Relaxed structures from a DFT study of an adatom of Cl on free-standing monolayer 1T-ZrS2

They can include metastable forms and reference structures, such as a clean host or a free molecule. Learned potentials proposed many of the starting structures, and made any amorphous part.

A slab (ClS72Zr36, charge +1), relaxed in HSE06:
109
Lattice="22.0655 0 0 -11.0328 19.1093 0 0 0 19" pbc="T T F"
S 16.566 7.416 7.648
S -3.647 10.603 7.615
S 14.691 10.604 7.619
S -5.493 13.823 7.597
S -1.797 13.811 7.632
S 5.498 1.082 7.748
S 9.204 1.074 7.697
S 12.906 1.055 7.743
S 7.328 4.241 7.73
S 11.017 4.249 7.701
S 14.682 4.259 7.681
S -1.801 7.392 7.724
S 5.485 7.4 7.735
S 9.169 7.433 7.713
S 12.839 7.448 7.663
S 0.022 10.604 7.679
S 3.67 10.612 7.71
S 7.345 10.595 7.717
S 10.999 10.586 7.668
S 1.868 13.819 7.698
S 9.206 13.752 7.707
S 12.82 13.828 7.667
S -3.643 17.015 7.652
S 0.045 17 7.688
S -7.298 17.073 7.652
S 16.566 1.064 7.849
S 3.607 4.196 7.832
S 18.451 4.205 7.792
S 1.818 7.386 7.764
S 5.523 13.856 7.77
S 3.741 17.013 7.813
S -0.021 4.169 7.898
S 7.426 17.099 8.028
S 10.974 17.135 7.982
S 1.643 0.958 8.094
S 20.29 0.922 8.186
Zr -5.496 9.567 9.026
Zr -7.314 12.747 9.008
Zr -3.655 12.739 9.02
Zr -9.05 15.966 8.983
Zr 7.357 0.004 9.137
Zr 11.011 0.009 9.13
Zr 9.187 3.186 9.146
Zr -3.669 6.387 9.13
Zr 11.019 6.364 9.131
Zr 14.701 6.391 9.073
Zr -1.829 9.549 9.098
Zr 1.827 9.54 9.147
Zr 5.479 9.518 9.13
Zr 12.904 9.525 9.114
Zr 11.031 12.584 9.062
Zr 0.003 12.732 9.102
Zr 3.66 12.734 9.14
Zr 9.168 15.745 9.138
Zr -5.446 15.937 9.083
Zr -1.81 15.927 9.08
Zr 1.845 15.923 9.149
Zr 3.684 0.05 9.215
Zr 5.515 3.192 9.202
Zr 12.847 3.202 9.152
Zr 16.508 3.278 9.154
Zr 3.648 6.339 9.205
Zr 7.336 6.349 9.157
Zr -0.003 6.353 9.246
Zr 9.156 9.501 9.182
Zr 7.291 12.67 9.161
Zr 14.639 0.019 9.279
Zr 5.505 15.929 9.312
Zr 18.239 0.175 9.414
Zr 1.815 3.131 9.365
Zr -1.835 3.186 9.376
Zr 10.981 18.913 9.846
S 12.876 5.343 10.548
S -3.7 8.536 10.52
S 14.733 8.523 10.512
S -5.51 11.695 10.456
S -1.856 11.692 10.506
S 12.895 11.699 10.495
S -7.303 14.843 10.464
S -3.654 14.84 10.494
S -0.01 14.854 10.543
S -1.827 18.027 10.549
S 7.378 2.109 10.591
S 11.022 2.127 10.575
S 14.667 2.188 10.614
S 5.527 5.314 10.624
S 9.198 5.312 10.576
S 16.507 5.392 10.562
S -0.022 8.533 10.594
S 3.668 8.507 10.597
S 7.336 8.488 10.594
S 11.051 8.497 10.559
S 1.824 11.682 10.562
S 5.497 11.652 10.587
S 9.223 11.669 10.565
S 3.64 14.83 10.634
S 7.36 14.766 10.637
S -5.449 18.003 10.568
S 1.789 18.034 10.623
S 3.744 2.104 10.704
S 18.226 2.332 10.747
S 1.841 5.349 10.701
S -1.885 5.385 10.682
S 11.276 14.864 10.685
S -8.953 17.889 10.732
S 5.434 18.051 10.758
S 0.012 2.195 10.891
S 10.21 16.551 11.278
Cl 8.864 18.849 11.403

A slab (ClS72Zr36, net moment 1 μB), relaxed in HSE06:
109
Lattice="22.0655 0 0 -11.0328 19.1093 0 0 0 19" pbc="T T F"
S 9.184 1.064 7.114
S 12.887 1.056 7.104
S 7.331 4.24 7.146
S 11.03 4.247 7.103
S 14.731 4.234 7.116
S -1.823 7.411 7.135
S 1.829 7.412 7.146
S 5.504 7.423 7.13
S 9.189 7.435 7.112
S 12.87 7.434 7.104
S 16.561 7.421 7.105
S -3.674 10.616 7.094
S 0.003 10.611 7.099
S 3.675 10.618 7.111
S 7.357 10.631 7.131
S 11.027 10.642 7.147
S 14.703 10.624 7.115
S -5.535 13.822 7.138
S -1.842 13.803 7.091
S 1.846 13.801 7.1
S 5.528 13.82 7.149
S -3.705 16.991 7.138
S 0.002 16.983 7.094
S 3.705 16.982 7.137
S 16.592 1.045 7.184
S 5.505 1.085 7.184
S 0.012 4.208 7.241
S 3.645 4.213 7.225
S 18.423 4.217 7.184
S 9.207 13.847 7.228
S 12.845 13.801 7.187
S 7.395 16.993 7.244
S -7.411 17.017 7.268
S 1.682 0.968 7.543
S 20.399 0.962 7.525
S 11.036 17.168 7.547
Zr 11.047 0.001 8.521
Zr 9.204 3.188 8.549
Zr 12.876 3.183 8.53
Zr 11.038 6.367 8.54
Zr 14.714 6.367 8.531
Zr -5.51 9.541 8.521
Zr -1.836 9.553 8.535
Zr 1.836 9.556 8.547
Zr 5.51 9.558 8.542
Zr -3.672 12.738 8.526
Zr 0.003 12.738 8.526
Zr 3.675 12.742 8.548
Zr -1.835 15.92 8.525
Zr 1.841 15.923 8.536
Zr 3.753 0.075 8.637
Zr 16.547 3.186 8.598
Zr -3.668 6.366 8.569
Zr -0.007 6.366 8.617
Zr 3.664 6.379 8.583
Zr 7.359 6.38 8.552
Zr 9.187 9.546 8.554
Zr 12.874 9.545 8.551
Zr -7.331 12.714 8.587
Zr 7.34 12.747 8.584
Zr 12.845 15.822 8.644
Zr -5.515 15.923 8.618
Zr 5.516 15.932 8.621
Zr -3.644 19.101 8.587
Zr 3.685 19.103 8.568
Zr 18.393 0.012 8.687
Zr 1.835 3.191 8.727
Zr 5.535 3.223 8.651
Zr 20.219 3.175 8.686
Zr 11.009 12.704 8.653
Zr 9.187 15.925 8.733
Zr -11.007 19.096 9.396
S 7.397 2.125 10.016
S 11.042 2.118 9.966
S 14.684 2.126 9.994
S 5.532 5.347 10.029
S 9.204 5.313 9.977
S 12.873 5.307 9.965
S 16.534 5.33 9.994
S -3.681 8.512 9.974
S -0.005 8.528 9.996
S 3.676 8.517 9.992
S 7.35 8.496 9.985
S 11.034 8.482 9.978
S 14.72 8.487 9.967
S 9.168 11.644 10.031
S 12.891 11.641 10.017
S -5.491 11.658 9.979
S -1.837 11.683 9.961
S 1.828 11.684 9.972
S 5.495 11.667 9.993
S -7.314 14.8 10.049
S -3.648 14.846 9.986
S 3.643 14.849 9.998
S -0.004 14.859 9.961
S -5.443 18.045 10.047
S -1.809 18.035 9.978
S 1.821 18.041 9.974
S 3.741 2.146 10.124
S 18.328 2.159 10.099
S -1.862 5.375 10.059
S 1.851 5.381 10.079
S 7.298 14.815 10.082
S 11.045 14.796 10.129
S 5.447 18.036 10.06
S -8.878 17.868 10.235
S -0.025 2.381 10.278
S 8.958 17.943 10.28
Cl -10.483 18.788 11.909

A slab (ClS72Zr36, net moment 1 μB), relaxed in HSE06:
109
Lattice="22.0655 0 0 -11.0328 19.1093 0 0 0 19" pbc="T T F"
S 11.031 4.238 6.927
S 9.181 7.44 6.936
S 12.878 7.439 6.926
S -3.669 10.617 6.939
S 0.004 10.607 6.948
S -1.842 13.804 6.935
S 1.849 13.804 6.948
S 0.005 16.98 6.94
S 12.896 1.046 6.956
S 9.174 1.051 6.956
S 7.307 4.223 6.988
S 14.755 4.221 6.972
S -1.813 7.4 7.01
S 1.821 7.401 7.021
S 5.488 7.42 6.975
S 16.577 7.418 6.955
S 3.671 10.621 6.958
S 7.352 10.647 6.975
S 14.71 10.641 6.954
S 11.029 10.672 6.988
S -5.534 13.83 6.988
S 5.534 13.832 7.02
S -3.71 16.988 6.989
S 3.718 16.981 7.009
S 5.431 1.037 7.116
S 16.636 1.025 7.114
S 3.604 4.193 7.134
S 18.465 4.191 7.114
S 9.205 13.892 7.134
S 12.85 13.889 7.116
S 0.006 4.183 7.199
S -7.42 17.024 7.177
S 7.414 17.014 7.198
S 1.621 0.946 7.635
S 20.445 0.937 7.631
S 11.026 17.233 7.636
Zr 11.034 6.37 8.35
Zr 11.034 -0.002 8.367
Zr 9.193 3.183 8.372
Zr 12.875 3.182 8.364
Zr -3.669 6.366 8.44
Zr 7.352 6.371 8.381
Zr 14.715 6.37 8.363
Zr -5.514 9.556 8.365
Zr -1.836 9.553 8.391
Zr 1.84 9.553 8.404
Zr 5.514 9.557 8.386
Zr 9.192 9.558 8.381
Zr 12.873 9.557 8.371
Zr -7.355 12.749 8.429
Zr -3.676 12.739 8.376
Zr 0.002 12.739 8.366
Zr 3.68 12.74 8.404
Zr -1.838 15.924 8.376
Zr 1.842 15.924 8.39
Zr -3.685 19.106 8.429
Zr 3.686 19.105 8.439
Zr 5.514 3.184 8.514
Zr 16.554 3.183 8.492
Zr 0.002 6.366 8.515
Zr 3.669 6.367 8.462
Zr 7.354 12.749 8.461
Zr 11.033 12.743 8.516
Zr -5.52 15.927 8.473
Zr 5.521 15.926 8.512
Zr -1.829 3.182 8.708
Zr 1.833 3.183 8.726
Zr -9.195 15.933 8.701
Zr 9.194 15.932 8.725
Zr -7.363 19.107 8.699
Zr 7.364 19.104 8.705
Zr -11.024 19.104 9.659
S 11.037 2.123 9.8
S 9.209 5.312 9.797
S 12.865 5.313 9.789
S -3.685 8.527 9.831
S 3.685 8.53 9.848
S 7.359 8.491 9.815
S 11.038 8.479 9.797
S 14.714 8.491 9.798
S -5.487 11.657 9.823
S -1.833 11.688 9.81
S 1.824 11.687 9.823
S 5.488 11.654 9.848
S -3.631 14.836 9.841
S -0.005 14.854 9.811
S -1.806 18.033 9.824
S 1.807 18.038 9.831
S 7.414 2.122 9.867
S 14.66 2.13 9.861
S 5.552 5.349 9.881
S 16.518 5.349 9.861
S -0.004 8.554 9.866
S 9.176 11.627 9.881
S 12.903 11.629 9.867
S 3.624 14.837 9.865
S -1.871 5.438 9.985
S 1.868 5.44 9.998
S -7.247 14.772 9.965
S 7.255 14.773 9.997
S -5.384 18 9.965
S 5.389 18.011 9.983
S 3.784 2.173 10.078
S 18.285 2.182 10.063
S 11.043 14.747 10.079
S -0.005 2.512 10.306
S -8.838 17.844 10.296
S 8.853 17.858 10.305
Cl -11.01 19.094 12.074

A slab (ClS72Zr36, charge -1), relaxed in r2SCAN+rVV10:
109
Lattice="22.0701 0 0 -11.035 19.1132 0 0 0 19" pbc="T T F"
S 11.038 4.24 6.945
S 9.191 7.438 6.944
S 12.884 7.438 6.947
S 9.178 1.051 6.969
S 12.895 1.052 6.971
S 7.32 4.226 6.988
S 14.754 4.227 6.993
S -1.823 7.409 7.011
S 1.824 7.409 7.009
S 5.499 7.423 6.969
S 16.574 7.423 6.975
S -3.672 10.622 6.959
S 0.001 10.612 6.956
S 3.674 10.623 6.955
S 7.358 10.642 6.969
S 14.716 10.641 6.973
S 11.038 10.664 6.991
S -5.529 13.83 7.01
S -1.844 13.808 6.955
S 1.846 13.809 6.954
S 5.532 13.831 7.007
S -3.706 16.988 7.008
S 0.002 16.984 6.956
S 3.71 16.989 7.008
S 5.452 1.039 7.098
S 16.621 1.041 7.101
S 3.625 4.203 7.099
S 18.447 4.203 7.104
S 9.211 13.875 7.1
S 12.863 13.875 7.102
S 0 4.2 7.155
S -7.398 17.014 7.154
S 7.401 17.015 7.153
S 1.638 0.947 7.566
S 20.435 0.948 7.568
S 11.037 17.223 7.569
Zr 11.036 -0.002 8.39
Zr 9.195 3.183 8.391
Zr 12.878 3.183 8.394
Zr 7.354 6.372 8.391
Zr 11.037 6.372 8.376
Zr 14.72 6.372 8.396
Zr -5.514 9.559 8.394
Zr -1.837 9.556 8.41
Zr 1.84 9.556 8.408
Zr 5.517 9.558 8.389
Zr 9.195 9.561 8.391
Zr 12.878 9.561 8.394
Zr -3.678 12.744 8.41
Zr 0.001 12.743 8.386
Zr 3.681 12.745 8.407
Zr -1.839 15.929 8.408
Zr 1.842 15.929 8.408
Zr 5.513 3.183 8.51
Zr 16.56 3.182 8.515
Zr -3.667 6.368 8.458
Zr 0.002 6.365 8.506
Zr 3.669 6.368 8.452
Zr 11.036 12.749 8.512
Zr -7.353 12.753 8.455
Zr 7.355 12.753 8.452
Zr -5.522 15.932 8.505
Zr 5.526 15.933 8.504
Zr -3.686 19.107 8.452
Zr 3.688 19.107 8.453
Zr 3.669 0 8.658
Zr 18.404 0 8.66
Zr -1.832 3.179 8.664
Zr 1.834 3.178 8.661
Zr -9.199 15.937 8.662
Zr 9.202 15.936 8.66
Zr 0.002 0.001 9.609
S 11.036 2.125 9.831
S 9.206 5.315 9.823
S 12.865 5.315 9.826
S 7.358 8.495 9.83
S 11.036 8.485 9.825
S 14.714 8.496 9.835
S -1.828 11.687 9.84
S 1.832 11.687 9.839
S 0.002 14.856 9.839
S 7.405 2.129 9.886
S 14.667 2.128 9.889
S 5.546 5.349 9.886
S 16.527 5.349 9.892
S -3.683 8.528 9.859
S 0.002 8.547 9.877
S 3.687 8.527 9.854
S 9.176 11.638 9.887
S 12.896 11.638 9.889
S -5.492 11.661 9.858
S 5.496 11.66 9.854
S -3.632 14.842 9.876
S 3.636 14.841 9.875
S -1.808 18.042 9.855
S 1.811 18.042 9.855
S -1.863 5.424 9.984
S 1.868 5.424 9.98
S -7.27 14.787 9.982
S 7.273 14.787 9.979
S -5.405 18.019 9.979
S 5.408 18.018 9.98
S 3.766 2.173 10.056
S 18.308 2.173 10.06
S 11.036 14.767 10.059
S 0.003 2.505 10.261
S -8.864 17.863 10.258
S 8.868 17.862 10.258
Cl -11.033 19.111 12.056

A slab (ClS72Zr36, charge -2, net moment 1 μB), relaxed in r2SCAN+rVV10:
109
Lattice="22.0701 0 0 -11.035 19.1132 0 0 0 19" pbc="T T F"
S 11.038 4.241 6.923
S 9.191 7.439 6.924
S 12.887 7.44 6.928
S 16.577 7.424 6.95
S -3.668 10.625 6.939
S 0.003 10.613 6.927
S 3.677 10.625 6.939
S 7.36 10.645 6.95
S 14.717 10.645 6.948
S -1.843 13.81 6.93
S 1.851 13.811 6.935
S 0.004 16.987 6.939
S 9.179 1.053 6.959
S 12.898 1.052 6.954
S 7.32 4.226 6.981
S 14.758 4.226 6.977
S -1.817 7.407 6.998
S 1.825 7.407 6.994
S 5.5 7.423 6.957
S 11.039 10.669 6.976
S -5.529 13.836 6.997
S 5.536 13.834 6.992
S -3.708 16.991 6.993
S 3.713 16.991 6.991
S 5.449 1.04 7.096
S 16.628 1.038 7.094
S 3.625 4.201 7.095
S 18.453 4.202 7.092
S 9.212 13.882 7.092
S 12.865 13.88 7.091
S 0.003 4.196 7.156
S -7.399 17.019 7.155
S 7.406 17.018 7.152
S 1.64 0.948 7.573
S 20.436 0.95 7.57
S 11.04 17.224 7.57
Zr 11.037 -0.001 8.378
Zr 9.199 3.186 8.385
Zr 12.877 3.188 8.381
Zr -3.669 6.376 8.447
Zr 3.671 6.374 8.447
Zr 7.358 6.374 8.384
Zr 11.04 6.375 8.362
Zr 14.721 6.376 8.38
Zr -5.512 9.559 8.379
Zr -1.837 9.558 8.391
Zr 1.838 9.56 8.392
Zr 5.517 9.559 8.377
Zr 9.198 9.558 8.379
Zr 12.881 9.56 8.378
Zr -7.348 12.746 8.446
Zr -3.676 12.743 8.39
Zr 0 12.742 8.367
Zr 3.678 12.743 8.388
Zr 7.356 12.749 8.442
Zr -1.837 15.925 8.392
Zr 1.84 15.926 8.389
Zr -3.681 19.106 8.446
Zr 3.685 19.109 8.443
Zr 5.517 3.186 8.509
Zr 16.557 3.188 8.502
Zr 0.002 6.37 8.499
Zr 11.039 12.744 8.501
Zr -5.519 15.929 8.499
Zr 5.524 15.932 8.494
Zr 3.674 0 8.665
Zr 18.403 0.003 8.661
Zr -1.835 3.186 8.666
Zr 1.838 3.183 8.665
Zr -9.195 15.929 8.664
Zr 9.202 15.933 8.66
Zr 0.002 0.001 9.606
S 11.037 2.124 9.821
S 9.207 5.316 9.814
S 12.867 5.317 9.818
S 3.685 8.53 9.85
S 7.359 8.495 9.82
S 11.038 8.484 9.82
S 14.712 8.494 9.819
S -1.829 11.686 9.823
S 1.831 11.687 9.827
S 5.494 11.659 9.842
S 0.002 14.855 9.829
S -1.806 18.04 9.847
S 1.809 18.041 9.842
S 7.409 2.128 9.886
S 14.666 2.13 9.883
S 16.524 5.349 9.879
S 5.548 5.352 9.885
S -3.682 8.53 9.853
S 0.002 8.549 9.865
S 9.178 11.636 9.88
S 12.894 11.635 9.878
S -5.489 11.66 9.852
S -3.631 14.84 9.864
S 3.633 14.839 9.861
S -1.865 5.428 9.982
S 1.87 5.425 9.979
S -7.267 14.784 9.981
S 7.271 14.784 9.976
S -5.402 18.02 9.978
S 5.405 18.018 9.975
S 3.769 2.176 10.06
S 18.303 2.174 10.057
S 11.035 14.763 10.057
S 0.002 2.501 10.265
S -8.869 17.863 10.264
S 8.872 17.864 10.259
Cl -0.001 -0.001 12.077

A slab (ClS72Zr36, charge +1), relaxed in HSE06:
109
Lattice="22.0655 0 0 -11.0328 19.1093 0 0 0 19" pbc="T T F"
S 1.829 1.039 7.128
S 5.609 1.126 7.12
S 20.115 1.127 7.124
S 12.863 13.69 7.121
S -7.39 17.007 7.129
S 11.048 17.006 7.129
S 9.208 1.086 7.221
S 12.863 1.086 7.236
S 16.518 1.086 7.225
S -0.035 4.258 7.17
S 3.692 4.258 7.167
S 7.373 4.262 7.219
S 18.351 4.262 7.225
S -1.866 7.434 7.202
S 1.828 7.44 7.174
S 5.524 7.434 7.197
S 9.201 7.428 7.231
S 16.524 7.428 7.236
S -3.698 10.608 7.201
S -0.013 10.621 7.187
S 3.67 10.621 7.185
S 7.357 10.609 7.197
S 11.029 10.594 7.22
S 14.697 10.593 7.222
S -5.533 13.783 7.169
S -1.846 13.806 7.176
S 1.829 13.811 7.187
S 5.505 13.807 7.175
S 9.192 13.784 7.168
S -3.67 17.01 7.169
S -0.003 17.008 7.201
S 3.662 17.009 7.202
S 7.328 17.012 7.171
S 11.034 4.257 7.257
S 14.692 4.258 7.259
S 12.863 7.426 7.257
Zr 3.814 0.091 8.428
Zr 21.91 0.09 8.429
Zr 12.862 15.762 8.429
Zr 7.402 0.004 8.643
Zr 18.323 0.004 8.648
Zr 1.83 3.198 8.552
Zr 5.534 3.241 8.642
Zr 20.192 3.24 8.648
Zr -0.004 6.386 8.605
Zr 3.663 6.386 8.601
Zr -1.844 9.563 8.625
Zr 1.829 9.565 8.616
Zr 5.503 9.563 8.62
Zr -3.676 12.745 8.605
Zr -0.006 12.743 8.618
Zr 3.664 12.743 8.616
Zr 7.334 12.745 8.602
Zr 10.994 12.697 8.643
Zr 14.731 12.698 8.644
Zr -5.52 15.927 8.552
Zr -1.842 15.921 8.604
Zr 1.83 15.926 8.625
Zr 5.501 15.921 8.605
Zr 9.178 15.926 8.553
Zr 11.039 0.007 8.656
Zr 14.686 0.007 8.658
Zr 9.199 3.199 8.682
Zr 12.862 3.195 8.7
Zr 16.526 3.199 8.686
Zr 7.355 6.388 8.652
Zr 11.028 6.373 8.697
Zr 14.697 6.373 8.7
Zr 18.37 6.388 8.658
Zr 9.178 9.547 8.652
Zr 12.862 9.544 8.683
Zr 16.546 9.547 8.657
S -9.203 18.053 9.881
S 0 2.086 9.981
S 3.661 2.087 9.979
S 1.831 5.286 10.02
S -0.003 8.493 10.049
S 3.663 8.493 10.047
S -1.85 11.692 10.05
S 5.51 11.691 10.047
S -7.397 14.896 9.98
S -3.712 14.883 10.021
S -0.018 14.867 10.05
S 3.676 14.866 10.049
S 7.371 14.882 10.021
S 11.056 14.896 9.98
S -5.566 18.069 9.979
S 9.227 18.068 9.981
S 7.333 2.123 10.076
S 11.019 2.116 10.112
S 14.703 2.116 10.115
S 18.391 2.122 10.081
S -1.83 5.319 10.074
S 5.49 5.319 10.069
S 9.171 5.319 10.11
S 12.861 5.315 10.133
S 16.552 5.319 10.115
S -3.674 8.507 10.084
S 7.333 8.506 10.079
S 11.012 8.508 10.11
S 14.71 8.509 10.113
S -5.513 11.697 10.072
S 1.83 11.683 10.05
S 9.172 11.695 10.069
S 12.862 11.698 10.077
S -1.853 18.037 10.072
S 1.829 18.038 10.084
S 5.511 18.036 10.074
Cl -9.2 18.053 11.88

A slab (ClS72Zr36, net moment 1 μB), relaxed in HSE06:
109
Lattice="22.0655 0 0 -11.0328 19.1093 0 0 0 19" pbc="T T F"
S 1.839 1.079 6.966
S 5.536 1.074 6.974
S 9.196 1.064 7.004
S 12.872 1.065 7.007
S 16.547 1.064 7.004
S 20.208 1.074 6.974
S 7.358 4.249 7.004
S 11.034 4.249 7.009
S 14.709 4.249 7.009
S 18.386 4.249 7.004
S -0.005 4.253 6.995
S 3.683 4.253 6.995
S -1.84 7.434 7.004
S 1.839 7.435 7.001
S 5.518 7.434 7.004
S 9.196 7.432 7.007
S 12.872 7.431 7.009
S 16.548 7.432 7.007
S -3.677 10.615 7.005
S 0 10.618 7.005
S 3.678 10.618 7.005
S 7.355 10.615 7.004
S 11.033 10.615 7.004
S 14.711 10.615 7.004
S -5.514 13.795 6.995
S -1.837 13.801 7.002
S 1.839 13.802 7.005
S 5.515 13.801 7.001
S 9.192 13.795 6.995
S 12.872 13.78 6.974
S -7.341 16.979 6.966
S -3.67 16.989 6.995
S 0.002 16.988 7.004
S 3.676 16.988 7.004
S 7.348 16.989 6.995
S 11.019 16.979 6.966
Zr 3.699 0.013 8.366
Zr 7.358 -0.002 8.436
Zr 11.034 0.001 8.438
Zr 14.71 0.001 8.438
Zr 18.386 -0.002 8.436
Zr 22.045 0.013 8.366
Zr -1.837 3.19 8.436
Zr 1.839 3.186 8.419
Zr 5.515 3.19 8.436
Zr 9.194 3.186 8.438
Zr 12.872 3.186 8.443
Zr 16.55 3.186 8.438
Zr -3.678 6.371 8.438
Zr 0.002 6.371 8.432
Zr 3.677 6.371 8.433
Zr 7.356 6.371 8.438
Zr 11.033 6.371 8.443
Zr 14.711 6.371 8.443
Zr -5.516 9.555 8.438
Zr -1.838 9.556 8.439
Zr 1.839 9.556 8.438
Zr 5.516 9.556 8.439
Zr 9.194 9.555 8.438
Zr 12.872 9.556 8.439
Zr -7.351 12.74 8.436
Zr -3.677 12.742 8.433
Zr 0.001 12.74 8.438
Zr 3.677 12.74 8.438
Zr 7.355 12.742 8.432
Zr 11.029 12.74 8.436
Zr -5.516 15.926 8.419
Zr -1.839 15.924 8.432
Zr 1.839 15.925 8.439
Zr 5.517 15.925 8.432
Zr 9.195 15.926 8.419
Zr 12.872 15.901 8.366
S 0.004 2.106 9.842
S 3.674 2.106 9.842
S -7.369 14.877 9.842
S 11.047 14.877 9.842
S -9.194 18.049 9.814
S -5.534 18.055 9.842
S 9.213 18.055 9.842
S 7.351 2.122 9.866
S 11.031 2.123 9.872
S 14.712 2.123 9.873
S 18.393 2.122 9.866
S -1.836 5.307 9.868
S 1.839 5.303 9.861
S 5.514 5.307 9.868
S 9.192 5.309 9.873
S 12.872 5.309 9.876
S 16.552 5.309 9.873
S -3.677 8.494 9.871
S 0.001 8.492 9.869
S 3.678 8.492 9.869
S 7.355 8.494 9.871
S 11.033 8.496 9.873
S 14.711 8.496 9.873
S -5.517 11.683 9.868
S -1.84 11.68 9.869
S 1.839 11.679 9.871
S 5.518 11.68 9.869
S 9.195 11.683 9.868
S 12.872 11.684 9.867
S -3.683 14.868 9.861
S -0.002 14.865 9.869
S 3.68 14.865 9.869
S 7.361 14.867 9.861
S -1.842 18.048 9.868
S 1.839 18.049 9.871
S 5.52 18.048 9.868
Cl -9.194 18.05 12.034

A slab (ClS72Zr36, charge -1), relaxed in HSE06:
109
Lattice="22.0655 0 0 -11.0328 19.1093 0 0 0 19" pbc="T T F"
S 11.046 4.232 6.945
S 9.199 7.43 6.933
S 12.892 7.429 6.947
S 0.003 10.603 6.939
S 3.678 10.616 6.935
S -1.841 13.802 6.941
S 1.852 13.805 6.938
S 0.008 16.979 6.948
S 9.183 1.045 6.966
S 12.904 1.047 6.978
S 7.325 4.216 6.98
S 14.761 4.219 7.006
S -1.819 7.396 7.013
S 1.825 7.396 6.999
S 5.502 7.413 6.953
S 16.578 7.412 6.981
S -3.667 10.613 6.952
S 7.365 10.639 6.955
S 14.72 10.635 6.971
S 11.045 10.659 6.984
S -5.526 13.826 7.006
S 5.541 13.831 7
S -3.705 16.981 7.003
S 3.72 16.987 7.011
S 5.449 1.028 7.104
S 16.63 1.034 7.126
S 3.623 4.19 7.101
S 18.453 4.192 7.127
S 9.217 13.877 7.104
S 12.868 13.876 7.108
S 0.002 4.185 7.173
S -7.398 17.01 7.168
S 7.411 17.016 7.174
S 1.638 0.937 7.598
S 20.44 0.939 7.609
S 11.04 17.223 7.6
Zr 9.199 3.176 8.38
Zr 12.881 3.176 8.395
Zr 3.673 6.362 8.435
Zr 7.358 6.366 8.369
Zr 11.041 6.366 8.365
Zr 14.723 6.367 8.397
Zr -1.83 9.549 8.394
Zr 1.845 9.549 8.381
Zr -5.506 9.553 8.386
Zr 5.521 9.552 8.36
Zr 9.199 9.555 8.372
Zr 12.882 9.555 8.384
Zr -7.346 12.747 8.448
Zr -3.671 12.738 8.392
Zr 0.008 12.736 8.361
Zr 3.686 12.738 8.381
Zr 7.36 12.748 8.437
Zr -1.834 15.92 8.39
Zr 1.848 15.921 8.391
Zr -3.679 19.098 8.443
Zr 0.007 19.102 8.381
Zr 5.519 3.179 8.496
Zr 16.561 3.178 8.526
Zr -3.659 6.362 8.464
Zr 0.007 6.358 8.501
Zr 11.039 12.741 8.501
Zr -5.517 15.925 8.497
Zr 5.531 15.925 8.501
Zr 3.694 19.098 8.461
Zr -1.824 3.172 8.689
Zr 1.841 3.172 8.672
Zr -9.192 15.93 8.676
Zr 9.207 15.93 8.675
Zr -7.358 19.105 8.674
Zr 7.374 19.103 8.689
Zr -11.025 19.105 9.632
S 11.035 2.118 9.817
S 9.206 5.311 9.801
S 12.864 5.312 9.816
S -3.673 8.528 9.845
S 3.693 8.524 9.822
S 7.36 8.49 9.799
S 11.036 8.48 9.803
S 14.717 8.494 9.822
S 5.497 11.65 9.823
S -5.481 11.656 9.839
S -1.818 11.682 9.813
S 1.838 11.679 9.805
S 0.007 14.845 9.811
S -1.802 18.03 9.835
S 1.81 18.027 9.842
S 7.411 2.124 9.867
S 14.665 2.122 9.889
S 5.553 5.347 9.861
S 16.528 5.348 9.891
S 0.012 8.547 9.853
S 9.178 11.627 9.864
S 12.899 11.63 9.872
S -3.622 14.832 9.854
S 3.636 14.826 9.852
S -1.853 5.428 9.984
S 1.879 5.426 9.968
S -7.256 14.776 9.973
S 7.272 14.77 9.969
S -5.39 18.008 9.971
S 5.405 18.001 9.983
S 3.782 2.176 10.051
S 18.305 2.172 10.072
S 11.04 14.748 10.054
S 0.015 2.505 10.274
S 8.871 17.846 10.276
S -8.852 17.852 10.27
Cl -11.027 19.107 12.067
